Relaxed structures: Fm-3m RbF(100) on R-3m Ba3P2O8(0001)

5 cells of RbF(100) on 3 of Ba3P2O8(0001), with [001] along [1-210]; the film is strained by +3.7% and −0.2% in the plane and −0.4% along its normal. The learned potential PET-MAD placed the film on the substrate, for up to three pairs of terminations. DFT then relaxed up to 6 Å on each side of the interface, with the rest of the substrate held and the rest of the film rigid, and the same atoms of each slab alone.

The interface (27 Ba, 35 F, 72 O, 18 P and 35 Rb atoms), relaxed in r2SCAN+rVV10:
187
Lattice="5.575 0 0 -2.7875 14.4844 0 0 0 51.2" pbc="T T F"
Ba 0.001 -0.001 6.582
Ba 2.788 4.827 6.582
Ba 0.001 9.655 6.582
O 2.78 0.162 7.009
O 1.535 2.341 7.016
O 4.044 2.331 7.017
O -0.008 4.99 7.009
O -1.253 7.17 7.016
O 1.256 7.159 7.017
O 2.78 9.818 7.009
O -1.531 11.987 7.017
O 1.535 11.998 7.016
P 2.786 1.609 7.552
P -0.002 6.437 7.552
P 2.786 11.265 7.552
O 2.785 1.602 9.095
Ba 0.001 3.222 9.053
O 2.788 4.827 9.107
O -0.003 6.43 9.095
Ba 2.788 8.05 9.053
O 0.001 9.655 9.107
O 2.785 11.258 9.095
Ba 0.001 12.879 9.053
O -2.787 14.483 9.107
P 0 0 10.647
P 2.788 4.828 10.647
P 0 9.656 10.647
O 0 1.455 11.169
O 1.528 4.101 11.169
O 4.047 4.101 11.169
O 2.787 6.283 11.169
O -1.26 8.929 11.169
O 1.26 8.929 11.169
O 0 11.111 11.169
O -1.528 13.757 11.169
O 1.528 13.757 11.169
Ba 2.787 1.609 11.709
Ba 0 6.438 11.709
Ba 2.787 11.266 11.709
Ba 0 3.219 13.434
Ba 2.787 8.047 13.434
Ba 0 12.875 13.434
O 1.26 0.727 13.975
O 4.315 0.727 13.975
O 2.787 3.373 13.975
O 1.528 5.556 13.975
O 4.047 5.556 13.975
O 0 8.201 13.975
O -1.26 10.384 13.975
O 1.26 10.384 13.975
O 2.787 13.03 13.975
P 0 0 14.505
P 2.787 4.828 14.505
P 0 9.656 14.505
O 0 0 16.039
O 2.787 4.828 16.039
O 0 9.656 16.039
Ba 2.787 1.609 16.055
O 0 3.219 16.072
Ba 0 6.438 16.055
O 2.787 8.047 16.072
Ba 2.787 11.266 16.055
O 0 12.875 16.072
P 0 3.219 17.606
P 2.787 8.047 17.606
P 0 12.875 17.606
O 1.26 2.491 18.136
O 4.315 2.491 18.136
O 0 4.673 18.136
O 1.528 7.319 18.136
O 4.047 7.319 18.136
O 2.787 9.502 18.136
O -1.26 12.148 18.136
O 1.26 12.148 18.136
O 0 14.33 18.136
Ba 0 0 18.676
Ba 2.787 4.828 18.676
Ba 0 9.656 18.676
Ba 2.787 1.609 20.402
Ba 0 6.438 20.402
Ba 2.787 11.266 20.402
O -1.507 8.762 20.945
O 1.543 8.764 20.913
O -0.001 11.414 20.948
O -1.267 13.607 20.885
O 1.264 13.608 20.893
O -0.01 1.768 20.965
O 1.25 3.956 20.965
O 4.297 3.954 20.967
O 2.8 6.577 20.987
P -0.002 12.888 21.418
P -0.014 3.228 21.491
P 2.799 8.046 21.473
O -0.014 3.229 23.03
O 2.775 8.103 23.01
Ba 0.067 9.556 23.048
O 2.722 11.379 23.012
O -0.013 12.954 22.951
Ba -2.776 14.472 23.035
O 2.761 1.674 23.078
Ba 2.746 4.809 23.118
O 0.024 6.481 23.11
P 2.832 11.287 24.541
P 2.753 1.58 24.611
P -0.014 6.439 24.651
O -1.46 10.564 24.978
O 1.534 0.787 25.122
O 4.033 0.862 25.128
O 1.601 10.536 25.115
O 1.197 5.651 25.208
O 4.265 5.765 25.165
O 0.027 7.881 25.229
O 2.836 12.709 25.161
O 2.73 2.994 25.253
Ba 0.073 12.829 25.44
Ba -0.076 3.15 25.635
Ba 2.804 8.133 25.64
Rb 1.917 4.623 27.829
Rb -2.279 13.595 27.843
F -1.818 9.521 27.934
Rb 0.886 10.076 27.864
Rb 3.495 1.5 27.983
F 0.777 1.821 27.984
F 4.566 4.163 27.994
F 1.826 7.296 28.024
F 0.558 13.1 28.002
Rb -0.856 6.901 28.069
Rb -1.678 10.151 30.585
F -1.828 13.149 30.613
F 3.854 1.443 30.709
Rb 1.067 1.583 30.704
Rb 4.205 4.334 30.724
F 1.432 4.46 30.669
Rb 1.46 7.329 30.742
F 1.111 10.201 30.668
Rb 0.97 13.047 30.729
F -1.33 7.191 30.755
F 1.202 1.494 33.469
Rb 3.99 1.494 33.469
Rb 1.202 4.391 33.469
F 3.99 4.391 33.469
F 1.202 7.288 33.469
Rb 3.99 7.288 33.469
F -1.585 10.184 33.469
Rb 1.202 10.184 33.469
Rb -1.585 13.081 33.469
F 1.202 13.081 33.469
Rb 1.202 1.494 36.251
F 3.99 1.494 36.251
F 1.202 4.391 36.251
Rb 3.99 4.391 36.251
Rb 1.202 7.288 36.251
F 3.99 7.288 36.251
Rb -1.585 10.184 36.251
F 1.202 10.184 36.251
F -1.585 13.081 36.251
Rb 1.202 13.081 36.251
F 1.202 1.494 39.034
Rb 3.99 1.494 39.034
Rb 1.202 4.391 39.034
F 3.99 4.391 39.034
F 1.202 7.288 39.034
Rb 3.99 7.288 39.034
F -1.585 10.184 39.034
Rb 1.202 10.184 39.034
Rb -1.585 13.081 39.034
F 1.202 13.081 39.034
Rb 1.212 1.503 41.814
F 3.989 1.494 41.844
F 1.201 4.391 41.844
Rb 3.999 4.4 41.814
Rb 1.212 7.297 41.814
F 3.989 7.288 41.844
Rb -1.576 10.194 41.814
F 1.201 10.185 41.844
F -1.586 13.082 41.844
Rb 1.212 13.09 41.814
F 1.201 1.492 44.552
Rb 3.989 1.494 44.602
Rb 1.202 4.391 44.602
F 3.988 4.388 44.552
F 1.201 7.285 44.552
Rb 3.989 7.288 44.602
F -1.587 10.182 44.552
Rb 1.202 10.185 44.602
Rb -1.586 13.082 44.602
F 1.201 13.079 44.552

The strained slab of Fm-3m RbF(100) alone (35 F and 35 Rb atoms), relaxed in r2SCAN+rVV10:
70
Lattice="5.575 0 0 -2.7875 14.4844 0 0 0 30.24" pbc="T T F"
F 1.212 1.49 6.819
Rb 4 1.491 6.768
Rb 1.213 4.388 6.768
F 3.999 4.387 6.819
F 1.212 7.284 6.819
Rb 4 7.285 6.768
F -1.576 10.181 6.819
Rb 1.213 10.182 6.768
Rb -1.575 13.079 6.768
F 1.212 13.078 6.819
F 3.999 1.491 9.531
F 1.212 4.388 9.531
F 3.999 7.285 9.531
F 1.212 10.182 9.531
F -1.576 13.079 9.531
Rb 1.214 1.491 9.562
Rb 4.001 4.388 9.562
Rb 1.214 7.285 9.562
Rb -1.574 10.181 9.562
Rb 1.214 13.078 9.562
F 1.214 1.49 12.339
Rb 4.002 1.49 12.339
Rb 1.214 4.387 12.339
F 4.002 4.387 12.339
F 1.214 7.284 12.339
Rb 4.002 7.284 12.339
F -1.573 10.181 12.339
Rb 1.214 10.181 12.339
Rb -1.573 13.078 12.339
F 1.214 13.078 12.339
Rb 1.214 1.49 15.122
F 4.002 1.49 15.122
F 1.214 4.387 15.122
Rb 4.002 4.387 15.122
Rb 1.214 7.284 15.122
F 4.002 7.284 15.122
Rb -1.573 10.181 15.122
F 1.214 10.181 15.122
F -1.573 13.078 15.122
Rb 1.214 13.078 15.122
F 1.214 1.49 17.904
Rb 4.002 1.49 17.904
Rb 1.214 4.387 17.904
F 4.002 4.387 17.904
F 1.214 7.284 17.904
Rb 4.002 7.284 17.904
F -1.573 10.181 17.904
Rb 1.214 10.181 17.904
Rb -1.573 13.078 17.904
F 1.214 13.078 17.904
Rb 1.224 1.499 20.685
F 4.001 1.491 20.714
F 1.213 4.388 20.714
Rb 4.011 4.396 20.685
Rb 1.224 7.293 20.685
F 4.001 7.284 20.714
Rb -1.564 10.19 20.685
F 1.213 10.181 20.714
F -1.574 13.078 20.714
Rb 1.224 13.087 20.685
F 1.213 1.488 23.422
F 4 4.385 23.422
F 1.213 7.282 23.422
F -1.575 10.178 23.422
F 1.213 13.075 23.422
Rb 4.001 1.491 23.472
Rb 1.214 4.388 23.472
Rb 4.001 7.284 23.472
Rb 1.214 10.181 23.472
Rb -1.574 13.078 23.472
